Relaxed structures from a DFT study of C at the Σ7 (321)[-111] symmetric tilt grain boundary in fcc Cu

They can include metastable forms and reference structures, such as a clean host or a free molecule. Learned potentials proposed many of the starting structures, and made any amorphous part.

A periodic cell (CCu200), relaxed in r2SCAN with the first 32 atoms held:
201
Lattice="8.2576 -3.8621 0 8.2576 7.7243 0 0 0 24.3917" pbc="T T T"
Cu 5.228 -0.902 0.662
Cu 3.164 2.96 0.662
Cu 9.357 2.96 0.662
Cu 7.293 6.822 0.662
Cu 3.298 0.558 1.048
Cu 9.491 0.558 1.048
Cu 7.427 4.42 1.048
Cu 13.62 4.42 1.048
Cu 9.492 -2.159 1.667
Cu 7.427 1.703 1.667
Cu 13.621 1.704 1.667
Cu 11.556 5.566 1.667
Cu 7.43 -0.774 1.836
Cu 5.365 3.088 1.836
Cu 11.559 3.088 1.836
Cu 9.494 6.95 1.836
Cu 4.968 -0.919 22.712
Cu 11.162 -0.919 22.712
Cu 9.097 2.943 22.712
Cu 15.29 2.943 22.712
Cu 6.919 -2.384 23.582
Cu 4.854 1.478 23.582
Cu 11.048 1.478 23.582
Cu 8.983 5.34 23.582
Cu 0.879 0.191 23.867
Cu 7.073 0.191 23.867
Cu 5.008 4.053 23.867
Cu 11.202 4.053 23.867
Cu 2.865 -1.233 23.986
Cu 9.059 -1.233 23.986
Cu 6.994 2.629 23.986
Cu 13.188 2.629 23.986
Cu 7.43 -3.178 2.495
Cu 5.365 0.685 2.495
Cu 11.559 0.685 2.495
Cu 9.494 4.548 2.494
Cu 5.384 -1.777 3.005
Cu 3.32 2.085 3.005
Cu 9.513 2.084 3.002
Cu 7.448 5.947 3.005
Cu 3.285 -0.409 3.412
Cu 9.478 -0.411 3.412
Cu 7.413 3.453 3.409
Cu 13.608 3.453 3.413
Cu 1.235 0.924 3.946
Cu 7.427 0.921 3.945
Cu 5.363 4.785 3.947
Cu 11.556 4.786 3.945
Cu 7.436 -1.528 4.373
Cu 5.372 2.334 4.374
Cu 11.564 2.337 4.374
Cu 9.501 6.2 4.373
Cu 5.355 -0.137 4.884
Cu 11.549 -0.137 4.882
Cu 9.482 3.727 4.876
Cu 15.677 3.725 4.884
Cu 3.298 1.237 5.365
Cu 9.49 1.236 5.358
Cu 7.426 5.098 5.364
Cu 13.62 5.1 5.364
Cu 3.294 -1.247 5.808
Cu 9.485 -1.249 5.807
Cu 7.42 2.614 5.802
Cu 13.614 2.614 5.808
Cu 1.232 0.119 6.311
Cu 7.424 0.114 6.311
Cu 5.361 3.977 6.31
Cu 11.554 3.983 6.308
Cu 7.417 -2.35 6.794
Cu 5.351 1.512 6.795
Cu 11.546 1.514 6.791
Cu 9.482 5.377 6.791
Cu 9.485 2.913 7.239
Cu 5.357 -0.954 7.26
Cu 3.293 2.911 7.256
Cu 7.419 6.771 7.257
Cu 3.295 0.404 7.75
Cu 9.487 0.405 7.736
Cu 7.424 4.264 7.747
Cu 13.617 4.267 7.745
Cu 9.478 -2.08 8.175
Cu 7.409 1.777 8.168
Cu 13.607 1.776 8.176
Cu 11.546 5.643 8.181
Cu 7.423 -0.716 8.718
Cu 5.36 3.15 8.708
Cu 11.555 3.154 8.699
Cu 9.486 7.009 8.698
Cu 7.399 -3.149 9.243
Cu 5.329 0.716 9.243
Cu 11.525 0.724 9.24
Cu 9.46 4.584 9.233
Cu 5.368 -1.756 9.601
Cu 3.306 2.118 9.592
Cu 9.489 2.124 9.552
Cu 7.431 5.972 9.592
Cu 3.281 -0.488 10.121
Cu 9.484 -0.466 10.106
Cu 7.412 3.377 10.118
Cu 13.608 3.379 10.113
Cu 1.231 0.933 10.483
Cu 7.404 0.952 10.502
Cu 5.343 4.796 10.508
Cu 11.522 4.798 10.509
Cu 7.507 -1.466 11.346
Cu 5.466 2.396 11.409
Cu 11.671 2.409 11.368
Cu 9.585 6.276 11.394
Cu 5.29 -0.176 11.661
Cu 11.491 -0.166 11.671
Cu 9.52 1.308 11.733
Cu 9.438 3.714 11.651
Cu 15.601 3.66 11.665
Cu 3.318 1.245 11.779
Cu 7.443 5.099 11.78
Cu 13.59 5.091 11.79
Cu 1.017 0.844 12.842
Cu 7.177 0.881 12.854
Cu 5.126 4.711 12.851
Cu 11.296 4.728 12.866
Cu 2.944 -0.584 13.218
Cu 9.257 -0.457 13.225
Cu 13.214 3.244 13.232
Cu 7.079 3.277 13.233
C 7.843 -1.749 13.279
Cu 4.957 -1.735 13.89
Cu 9.139 2.135 13.863
Cu 2.965 2.156 13.871
Cu 7.041 5.946 13.884
Cu 4.978 0.761 14.044
Cu 6.964 -3.226 14.131
Cu 11.225 0.791 14.052
Cu 9.112 4.598 14.051
Cu 7.019 -0.698 14.726
Cu 5.008 3.17 14.714
Cu 11.174 3.174 14.727
Cu 9.114 6.992 14.698
Cu 9.08 -2.095 15.179
Cu 7.035 1.761 15.209
Cu 13.23 1.769 15.22
Cu 11.146 5.631 15.215
Cu 2.92 0.401 15.607
Cu 9.136 0.414 15.633
Cu 7.066 4.244 15.637
Cu 13.226 4.251 15.654
Cu 11.173 -0.933 16.149
Cu 4.966 -0.93 16.169
Cu 9.11 2.926 16.157
Cu 15.296 2.913 16.168
Cu 7.02 -2.349 16.62
Cu 4.97 1.518 16.578
Cu 11.17 1.522 16.592
Cu 9.094 5.377 16.592
Cu 0.852 0.136 17.078
Cu 7.043 0.133 17.098
Cu 4.984 3.992 17.097
Cu 11.167 3.997 17.11
Cu 2.903 -1.236 17.576
Cu 9.101 -1.243 17.558
Cu 7.04 2.618 17.578
Cu 13.229 2.619 17.59
Cu 2.913 1.246 18.009
Cu 9.106 1.244 18.021
Cu 7.038 5.102 18.027
Cu 13.226 5.107 18.035
Cu 4.968 -0.118 18.524
Cu 11.162 -0.12 18.518
Cu 9.095 3.742 18.523
Cu 15.292 3.74 18.526
Cu 7.04 -1.509 19.011
Cu 4.976 2.348 19
Cu 11.167 2.35 19.011
Cu 9.102 6.215 19.002
Cu 9.1 -2.905 19.462
Cu 7.034 0.956 19.47
Cu 13.226 0.951 19.472
Cu 11.158 4.818 19.474
Cu 2.899 -0.396 19.954
Cu 9.096 -0.4 19.952
Cu 7.029 3.461 19.96
Cu 13.222 3.464 19.967
Cu 4.971 -1.77 20.392
Cu 2.909 2.091 20.382
Cu 9.1 2.09 20.387
Cu 7.036 5.952 20.39
Cu 7.027 -3.139 20.916
Cu 4.962 0.722 20.915
Cu 11.153 0.722 20.915
Cu 9.087 4.585 20.915
Cu 4.985 3.156 21.45
Cu 7.052 -0.706 21.453
Cu 11.179 3.157 21.454
Cu 9.116 7.019 21.452
Cu 9.083 -2.098 21.796
Cu 7.015 1.763 21.801
Cu 13.206 1.763 21.8
Cu 11.142 5.627 21.799
Cu 2.903 0.499 22.33
Cu 9.095 0.498 22.329
Cu 7.029 4.361 22.332
Cu 13.224 4.362 22.335

A periodic cell (CCu200), relaxed in r2SCAN with the first 32 atoms held:
201
Lattice="8.2576 -3.8621 0 8.2576 7.7243 0 0 0 24.3917" pbc="T T T"
Cu 5.228 -0.902 0.662
Cu 3.164 2.96 0.662
Cu 9.357 2.96 0.662
Cu 7.293 6.822 0.662
Cu 3.298 0.558 1.048
Cu 9.491 0.558 1.048
Cu 7.427 4.42 1.048
Cu 13.62 4.42 1.048
Cu 9.492 -2.159 1.667
Cu 7.427 1.703 1.667
Cu 13.621 1.704 1.667
Cu 11.556 5.566 1.667
Cu 7.43 -0.774 1.836
Cu 5.365 3.088 1.836
Cu 11.559 3.088 1.836
Cu 9.494 6.95 1.836
Cu 4.968 -0.919 22.712
Cu 11.162 -0.919 22.712
Cu 9.097 2.943 22.712
Cu 15.29 2.943 22.712
Cu 6.919 -2.384 23.582
Cu 4.854 1.478 23.582
Cu 11.048 1.478 23.582
Cu 8.983 5.34 23.582
Cu 0.879 0.191 23.867
Cu 7.073 0.191 23.867
Cu 5.008 4.053 23.867
Cu 11.202 4.053 23.867
Cu 2.865 -1.233 23.986
Cu 9.059 -1.233 23.986
Cu 6.994 2.629 23.986
Cu 13.188 2.629 23.986
Cu 7.429 -3.179 2.494
Cu 5.364 0.685 2.49
Cu 11.558 0.683 2.495
Cu 9.494 4.546 2.492
Cu 5.382 -1.777 3.001
Cu 3.319 2.084 3.005
Cu 9.513 2.082 3.002
Cu 7.447 5.945 3.001
Cu 3.282 -0.408 3.409
Cu 9.479 -0.412 3.412
Cu 13.603 3.449 3.409
Cu 7.413 3.451 3.404
Cu 1.23 0.921 3.944
Cu 7.427 0.918 3.94
Cu 5.361 4.777 3.944
Cu 11.553 4.779 3.939
Cu 7.435 -1.53 4.37
Cu 5.371 2.331 4.37
Cu 11.563 2.328 4.375
Cu 9.498 6.195 4.368
Cu 5.35 -0.138 4.878
Cu 11.546 -0.141 4.888
Cu 9.481 3.719 4.877
Cu 15.672 3.718 4.879
Cu 3.291 1.235 5.363
Cu 9.489 1.231 5.363
Cu 7.422 5.091 5.355
Cu 13.616 5.093 5.351
Cu 3.291 -1.255 5.798
Cu 9.483 -1.251 5.809
Cu 7.418 2.61 5.795
Cu 13.611 2.602 5.803
Cu 1.227 0.113 6.301
Cu 7.421 0.116 6.299
Cu 5.357 3.97 6.313
Cu 11.551 3.973 6.299
Cu 7.417 -2.358 6.78
Cu 5.342 1.509 6.788
Cu 11.543 1.506 6.801
Cu 9.481 5.367 6.777
Cu 5.35 -0.963 7.244
Cu 7.419 6.758 7.249
Cu 3.291 2.907 7.265
Cu 9.485 2.902 7.251
Cu 3.284 0.393 7.733
Cu 7.422 4.263 7.729
Cu 13.614 4.258 7.718
Cu 9.486 0.397 7.751
Cu 9.479 -2.091 8.177
Cu 7.403 1.783 8.153
Cu 13.607 1.763 8.175
Cu 11.541 5.63 8.166
Cu 7.405 -0.719 8.667
Cu 5.356 3.139 8.723
Cu 11.556 3.144 8.7
Cu 9.488 6.994 8.683
Cu 7.402 -3.169 9.204
Cu 5.3 0.698 9.219
Cu 9.456 4.574 9.222
Cu 11.523 0.71 9.263
Cu 5.356 -1.775 9.584
Cu 3.289 2.094 9.587
Cu 9.499 2.122 9.587
Cu 7.441 5.961 9.594
Cu 3.274 -0.5 10.114
Cu 9.473 -0.511 10.132
Cu 7.416 3.405 10.094
Cu 13.626 3.389 10.066
Cu 1.211 0.875 10.502
Cu 7.348 0.997 10.457
Cu 5.362 4.814 10.518
Cu 11.501 4.797 10.497
Cu 7.43 -1.647 11.291
Cu 5.477 2.398 11.408
Cu 11.774 2.478 11.445
Cu 9.59 6.261 11.43
Cu 5.265 -0.214 11.683
Cu 11.611 -0.194 11.668
C 8.367 -0.041 11.699
Cu 15.582 3.63 11.694
Cu 9.46 3.695 11.658
Cu 3.312 1.232 11.776
Cu 9.732 1.295 11.814
Cu 13.551 5.045 11.775
Cu 7.463 5.077 11.792
Cu 0.977 0.865 12.863
Cu 7.135 0.911 12.892
Cu 11.302 4.743 12.87
Cu 5.138 4.792 12.876
Cu 2.941 -0.566 13.249
Cu 7.054 3.313 13.278
Cu 13.274 3.324 13.329
Cu 9.155 -0.562 13.354
Cu 5.002 -1.724 13.873
Cu 2.941 2.121 13.88
Cu 9.127 2.168 13.893
Cu 7.075 6.013 13.877
Cu 9.118 4.628 14.047
Cu 7.064 -3.097 14.079
Cu 4.98 0.75 14.078
Cu 11.205 0.76 14.07
Cu 4.992 3.171 14.7
Cu 11.188 3.171 14.722
Cu 9.128 7.031 14.715
Cu 7.043 -0.687 14.758
Cu 9.105 -2.1 15.24
Cu 7.026 1.778 15.229
Cu 13.238 1.771 15.236
Cu 11.163 5.633 15.215
Cu 2.936 0.396 15.639
Cu 7.068 4.271 15.633
Cu 9.127 0.418 15.66
Cu 13.26 4.278 15.653
Cu 11.178 -0.92 16.148
Cu 4.983 -0.928 16.165
Cu 9.114 2.941 16.17
Cu 15.313 2.939 16.16
Cu 7.042 -2.336 16.607
Cu 4.966 1.529 16.595
Cu 11.17 1.53 16.599
Cu 9.105 5.389 16.591
Cu 0.86 0.132 17.109
Cu 7.048 0.144 17.119
Cu 4.989 3.994 17.098
Cu 11.182 4.003 17.104
Cu 2.915 -1.237 17.583
Cu 9.108 -1.232 17.589
Cu 7.043 2.629 17.584
Cu 13.239 2.629 17.585
Cu 2.912 1.255 18.02
Cu 9.111 1.257 18.036
Cu 7.047 5.114 18.022
Cu 13.239 5.116 18.035
Cu 4.972 -0.111 18.527
Cu 11.171 -0.113 18.521
Cu 15.297 3.748 18.527
Cu 9.105 3.752 18.527
Cu 7.046 -1.506 19.017
Cu 4.981 2.355 19.012
Cu 11.175 2.357 19.012
Cu 9.111 6.216 19.013
Cu 9.102 -2.904 19.476
Cu 7.038 0.961 19.48
Cu 13.233 0.96 19.469
Cu 11.169 4.822 19.476
Cu 2.906 -0.391 19.961
Cu 9.101 -0.391 19.965
Cu 7.036 3.471 19.964
Cu 13.228 3.47 19.966
Cu 4.977 -1.766 20.394
Cu 2.913 2.095 20.389
Cu 9.106 2.097 20.394
Cu 7.042 5.957 20.389
Cu 7.028 -3.138 20.921
Cu 4.964 0.727 20.921
Cu 11.159 0.725 20.917
Cu 9.094 4.588 20.92
Cu 7.054 -0.703 21.456
Cu 4.989 3.161 21.453
Cu 11.183 3.159 21.456
Cu 9.119 7.022 21.456
Cu 9.083 -2.095 21.799
Cu 7.017 1.767 21.801
Cu 13.212 1.766 21.797
Cu 11.148 5.631 21.798
Cu 2.903 0.501 22.334
Cu 9.097 0.502 22.335
Cu 7.032 4.364 22.334
Cu 13.225 4.363 22.336

A slab (CCu200), relaxed in r2SCAN with the first 32 atoms held:
201
Lattice="8.2576 -3.8621 0 8.2576 7.7243 0 0 0 36.37" pbc="T T F"
Cu 4.974 -0.899 16.291
Cu 11.168 -0.899 16.291
Cu 9.103 2.963 16.291
Cu 15.297 2.963 16.291
Cu 6.921 -2.365 17.173
Cu 4.856 1.497 17.173
Cu 11.05 1.497 17.173
Cu 8.985 5.359 17.173
Cu 0.884 0.216 17.443
Cu 7.078 0.216 17.443
Cu 5.014 4.078 17.443
Cu 11.207 4.078 17.443
Cu 2.869 -1.207 17.562
Cu 9.063 -1.207 17.562
Cu 6.998 2.655 17.562
Cu 13.192 2.655 17.562
Cu 5.237 -0.889 18.631
Cu 11.431 -0.889 18.631
Cu 9.366 2.973 18.631
Cu 15.559 2.973 18.631
Cu 3.312 0.571 19.028
Cu 9.506 0.571 19.028
Cu 7.441 4.433 19.028
Cu 13.635 4.433 19.028
Cu 9.502 -2.153 19.629
Cu 7.438 1.709 19.629
Cu 13.631 1.709 19.629
Cu 11.566 5.571 19.629
Cu 7.442 -0.772 19.793
Cu 5.377 3.09 19.793
Cu 11.571 3.09 19.793
Cu 9.506 6.952 19.793
Cu 9.113 -2.84 6.508
Cu 7.049 1.021 6.508
Cu 13.242 1.021 6.508
Cu 11.178 4.884 6.51
Cu 2.887 -0.373 6.901
Cu 9.08 -0.374 6.9
Cu 7.016 3.488 6.901
Cu 13.209 3.488 6.901
Cu 4.953 -1.745 7.31
Cu 2.887 2.117 7.311
Cu 9.081 2.117 7.31
Cu 7.016 5.979 7.31
Cu 7.005 -3.138 7.754
Cu 4.94 0.724 7.755
Cu 11.133 0.723 7.755
Cu 9.069 4.586 7.754
Cu 6.992 -0.69 8.222
Cu 4.927 3.172 8.222
Cu 11.12 3.172 8.222
Cu 9.056 7.035 8.221
Cu 9.062 -2.031 8.762
Cu 6.997 1.831 8.762
Cu 13.19 1.831 8.763
Cu 11.126 5.693 8.763
Cu 2.887 0.46 9.226
Cu 9.08 0.46 9.226
Cu 7.016 4.322 9.226
Cu 13.209 4.322 9.225
Cu 4.957 -0.919 9.695
Cu 11.15 -0.919 9.696
Cu 9.085 2.943 9.695
Cu 15.279 2.943 9.695
Cu 7.018 -2.303 10.172
Cu 4.953 1.559 10.173
Cu 11.146 1.559 10.173
Cu 9.082 5.422 10.172
Cu 0.829 0.166 10.641
Cu 7.022 0.166 10.642
Cu 4.957 4.028 10.642
Cu 11.151 4.028 10.643
Cu 2.897 -1.209 11.13
Cu 9.09 -1.209 11.129
Cu 7.025 2.653 11.129
Cu 13.219 2.653 11.13
Cu 2.897 1.278 11.598
Cu 9.09 1.278 11.598
Cu 7.025 5.14 11.598
Cu 13.219 5.14 11.597
Cu 4.96 -0.094 12.081
Cu 11.153 -0.094 12.081
Cu 9.089 3.768 12.08
Cu 15.282 3.768 12.08
Cu 7.032 -1.478 12.573
Cu 4.968 2.384 12.574
Cu 11.161 2.384 12.574
Cu 9.096 6.247 12.573
Cu 9.091 -2.877 13.032
Cu 7.026 0.985 13.033
Cu 13.22 0.985 13.033
Cu 11.155 4.848 13.034
Cu 2.896 -0.373 13.523
Cu 9.09 -0.373 13.523
Cu 7.026 3.49 13.523
Cu 13.218 3.49 13.524
Cu 4.971 -1.743 13.963
Cu 2.906 2.119 13.963
Cu 9.099 2.119 13.963
Cu 7.035 5.981 13.963
Cu 7.026 -3.118 14.481
Cu 4.962 0.744 14.482
Cu 11.155 0.744 14.482
Cu 9.091 4.607 14.479
Cu 7.052 -0.684 15.021
Cu 4.988 3.179 15.02
Cu 11.181 3.179 15.021
Cu 9.116 7.041 15.019
Cu 9.081 -2.077 15.37
Cu 7.017 1.786 15.37
Cu 13.211 1.785 15.37
Cu 11.146 5.648 15.371
Cu 2.907 0.519 15.898
Cu 9.1 0.518 15.896
Cu 7.037 4.381 15.897
Cu 13.23 4.381 15.899
Cu 7.445 -3.175 20.477
Cu 5.381 0.687 20.478
Cu 11.574 0.689 20.473
Cu 9.508 4.55 20.477
Cu 5.397 -1.772 20.979
Cu 3.335 2.088 20.979
Cu 9.526 2.09 20.977
Cu 7.461 5.951 20.98
Cu 3.298 -0.413 21.387
Cu 9.492 -0.413 21.39
Cu 7.426 3.449 21.391
Cu 13.62 3.451 21.386
Cu 1.25 0.926 21.917
Cu 7.444 0.925 21.915
Cu 5.379 4.786 21.917
Cu 11.571 4.785 21.912
Cu 7.451 -1.523 22.345
Cu 9.517 6.201 22.347
Cu 5.386 2.338 22.355
Cu 11.58 2.337 22.35
Cu 5.367 -0.138 22.869
Cu 11.563 -0.14 22.86
Cu 9.498 3.719 22.866
Cu 15.692 3.72 22.867
Cu 3.313 1.232 23.337
Cu 9.507 1.234 23.332
Cu 7.443 5.093 23.337
Cu 13.635 5.096 23.335
Cu 3.309 -1.252 23.788
Cu 9.501 -1.25 23.796
Cu 7.437 2.61 23.794
Cu 13.63 2.612 23.787
Cu 1.248 0.12 24.292
Cu 7.435 0.122 24.283
Cu 5.373 3.984 24.291
Cu 11.568 3.986 24.283
Cu 7.438 -2.351 24.76
Cu 5.374 1.513 24.776
Cu 11.569 1.508 24.766
Cu 9.507 5.377 24.76
Cu 5.367 -0.974 25.247
Cu 3.31 2.886 25.241
Cu 9.504 2.885 25.241
Cu 7.439 6.746 25.244
Cu 3.308 0.395 25.728
Cu 9.496 0.397 25.721
Cu 7.441 4.256 25.721
Cu 13.631 4.259 25.713
Cu 9.486 -2.087 26.185
Cu 7.431 1.782 26.191
Cu 13.634 1.786 26.186
Cu 11.562 5.649 26.19
Cu 7.419 -0.692 26.67
Cu 5.373 3.169 26.689
Cu 11.569 3.172 26.667
Cu 9.504 7.035 26.691
Cu 7.433 -3.184 27.146
Cu 11.576 0.7 27.15
Cu 9.501 4.545 27.132
Cu 5.348 0.692 27.157
Cu 5.355 -1.815 27.605
Cu 3.277 2.062 27.607
Cu 9.488 2.06 27.601
Cu 7.425 5.914 27.607
Cu 9.433 -0.439 28.119
Cu 7.423 3.407 28.131
Cu 13.596 3.409 28.121
Cu 3.294 -0.489 28.161
Cu 7.42 0.968 28.597
Cu 5.379 4.835 28.618
Cu 11.537 4.806 28.609
Cu 1.207 0.892 28.692
Cu 7.428 -1.543 29.073
Cu 5.426 2.349 29.082
Cu 11.586 2.365 29.068
Cu 9.479 6.164 29.058
C 10.357 -1.469 29.459
Cu 5.416 -0.169 29.467
Cu 11.639 -0.085 29.535
Cu 9.496 3.689 29.472
Cu 15.641 3.665 29.47
Cu 3.451 1.178 29.942
Cu 9.549 1.251 29.867
Cu 7.462 5.068 29.882
Cu 13.638 5.098 29.861

A slab (Cu199), relaxed in r2SCAN with the first 32 atoms held:
199
Lattice="8.2576 -3.8621 0 8.2576 7.7243 0 0 0 36.37" pbc="T T F"
Cu 4.975 -0.899 16.291
Cu 11.168 -0.899 16.291
Cu 9.103 2.963 16.291
Cu 15.297 2.963 16.291
Cu 6.921 -2.366 17.172
Cu 4.856 1.497 17.172
Cu 11.05 1.496 17.172
Cu 8.985 5.359 17.172
Cu 0.885 0.216 17.443
Cu 7.078 0.215 17.443
Cu 5.014 4.078 17.443
Cu 11.207 4.078 17.443
Cu 2.869 -1.208 17.562
Cu 9.062 -1.208 17.562
Cu 6.998 2.655 17.562
Cu 13.191 2.655 17.562
Cu 5.237 -0.889 18.631
Cu 11.43 -0.889 18.631
Cu 9.366 2.973 18.631
Cu 15.559 2.973 18.631
Cu 3.313 0.571 19.028
Cu 9.506 0.571 19.028
Cu 7.441 4.433 19.028
Cu 13.635 4.433 19.028
Cu 9.502 -2.153 19.629
Cu 7.438 1.709 19.629
Cu 13.631 1.709 19.629
Cu 11.566 5.572 19.629
Cu 7.442 -0.772 19.793
Cu 5.377 3.09 19.793
Cu 11.57 3.09 19.793
Cu 9.506 6.952 19.793
Cu 9.111 -2.839 6.51
Cu 7.047 1.022 6.509
Cu 13.24 1.022 6.509
Cu 11.176 4.884 6.51
Cu 2.884 -0.373 6.903
Cu 9.077 -0.373 6.902
Cu 7.012 3.489 6.901
Cu 13.206 3.489 6.903
Cu 4.948 -1.745 7.312
Cu 2.884 2.118 7.312
Cu 9.077 2.118 7.312
Cu 7.012 5.98 7.312
Cu 7.002 -3.138 7.756
Cu 4.938 0.725 7.755
Cu 11.131 0.725 7.756
Cu 9.066 4.587 7.755
Cu 6.989 -0.689 8.222
Cu 4.924 3.174 8.223
Cu 11.117 3.173 8.223
Cu 9.053 7.036 8.223
Cu 9.059 -2.03 8.764
Cu 6.995 1.832 8.763
Cu 13.188 1.832 8.764
Cu 11.123 5.694 8.764
Cu 2.884 0.461 9.226
Cu 9.078 0.461 9.226
Cu 7.013 4.323 9.226
Cu 13.206 4.323 9.226
Cu 4.954 -0.918 9.696
Cu 11.148 -0.918 9.696
Cu 9.083 2.944 9.696
Cu 15.276 2.944 9.696
Cu 7.015 -2.301 10.172
Cu 4.951 1.561 10.172
Cu 11.144 1.561 10.173
Cu 9.079 5.423 10.173
Cu 0.826 0.167 10.643
Cu 7.02 0.167 10.643
Cu 4.955 4.029 10.643
Cu 11.148 4.029 10.643
Cu 2.894 -1.208 11.13
Cu 9.088 -1.208 11.13
Cu 7.023 2.654 11.13
Cu 13.217 2.654 11.131
Cu 2.895 1.279 11.598
Cu 9.088 1.279 11.598
Cu 7.024 5.141 11.598
Cu 13.217 5.141 11.598
Cu 4.958 -0.093 12.081
Cu 11.152 -0.093 12.081
Cu 9.087 3.769 12.081
Cu 15.28 3.769 12.08
Cu 7.03 -1.477 12.573
Cu 4.966 2.385 12.573
Cu 11.159 2.385 12.573
Cu 9.095 6.247 12.573
Cu 9.09 -2.876 13.034
Cu 7.025 0.986 13.033
Cu 13.218 0.986 13.034
Cu 11.154 4.848 13.034
Cu 2.896 -0.372 13.524
Cu 9.089 -0.372 13.523
Cu 7.024 3.49 13.523
Cu 13.218 3.49 13.524
Cu 4.97 -1.743 13.963
Cu 2.906 2.119 13.963
Cu 9.099 2.12 13.963
Cu 7.034 5.982 13.963
Cu 7.026 -3.117 14.48
Cu 4.961 0.745 14.481
Cu 11.155 0.745 14.481
Cu 9.09 4.607 14.481
Cu 7.052 -0.683 15.02
Cu 4.987 3.179 15.02
Cu 11.181 3.179 15.02
Cu 9.116 7.042 15.02
Cu 9.082 -2.076 15.37
Cu 7.017 1.786 15.37
Cu 13.21 1.786 15.371
Cu 11.146 5.648 15.37
Cu 2.907 0.519 15.898
Cu 9.1 0.519 15.897
Cu 7.036 4.381 15.898
Cu 13.23 4.381 15.898
Cu 7.444 -3.174 20.478
Cu 5.38 0.686 20.479
Cu 11.573 0.687 20.477
Cu 9.509 4.548 20.478
Cu 5.396 -1.773 20.98
Cu 3.332 2.088 20.98
Cu 9.526 2.088 20.98
Cu 7.461 5.951 20.979
Cu 3.298 -0.411 21.389
Cu 9.491 -0.412 21.389
Cu 7.426 3.45 21.389
Cu 13.619 3.451 21.387
Cu 1.249 0.927 21.916
Cu 7.443 0.927 21.918
Cu 5.377 4.788 21.914
Cu 11.57 4.788 21.918
Cu 7.451 -1.52 22.348
Cu 5.386 2.34 22.347
Cu 11.579 2.34 22.35
Cu 9.515 6.203 22.347
Cu 5.369 -0.14 22.868
Cu 11.561 -0.14 22.865
Cu 9.496 3.721 22.868
Cu 15.689 3.724 22.864
Cu 3.312 1.234 23.337
Cu 9.505 1.233 23.337
Cu 7.439 5.095 23.332
Cu 13.632 5.094 23.336
Cu 3.305 -1.25 23.794
Cu 9.498 -1.248 23.794
Cu 7.435 2.612 23.797
Cu 13.628 2.612 23.788
Cu 1.243 0.123 24.288
Cu 7.438 0.125 24.296
Cu 5.372 3.986 24.283
Cu 11.563 3.983 24.291
Cu 7.436 -2.348 24.762
Cu 5.375 1.512 24.763
Cu 11.564 1.51 24.765
Cu 9.499 5.372 24.763
Cu 5.37 -0.977 25.247
Cu 3.304 2.889 25.245
Cu 7.431 6.748 25.239
Cu 9.496 2.88 25.253
Cu 3.303 0.398 25.723
Cu 9.498 0.401 25.731
Cu 7.43 4.261 25.717
Cu 13.622 4.255 25.721
Cu 9.491 -2.073 26.189
Cu 7.437 1.791 26.202
Cu 13.616 1.785 26.186
Cu 11.552 5.647 26.189
Cu 7.437 -0.69 26.681
Cu 5.366 3.174 26.67
Cu 11.551 3.169 26.676
Cu 9.495 7.034 26.673
Cu 7.425 -3.174 27.131
Cu 5.359 0.692 27.137
Cu 11.54 0.694 27.148
Cu 9.487 4.545 27.137
Cu 5.337 -1.809 27.603
Cu 3.273 2.057 27.602
Cu 7.404 5.924 27.598
Cu 9.474 2.029 27.679
Cu 3.272 -0.461 28.138
Cu 7.406 3.403 28.134
Cu 13.594 3.403 28.142
Cu 9.474 -0.425 28.157
Cu 1.222 0.97 28.609
Cu 7.419 0.952 28.588
Cu 5.352 4.817 28.606
Cu 11.544 4.812 28.613
Cu 7.422 -1.522 29.035
Cu 11.536 2.332 29.022
Cu 5.38 2.337 29.057
Cu 9.489 6.224 29.056
Cu 11.588 -0.163 29.425
Cu 9.487 3.752 29.434
Cu 5.368 -0.148 29.457
Cu 15.682 3.722 29.459
Cu 3.341 1.242 29.855
Cu 7.453 5.118 29.852
Cu 13.653 5.113 29.861
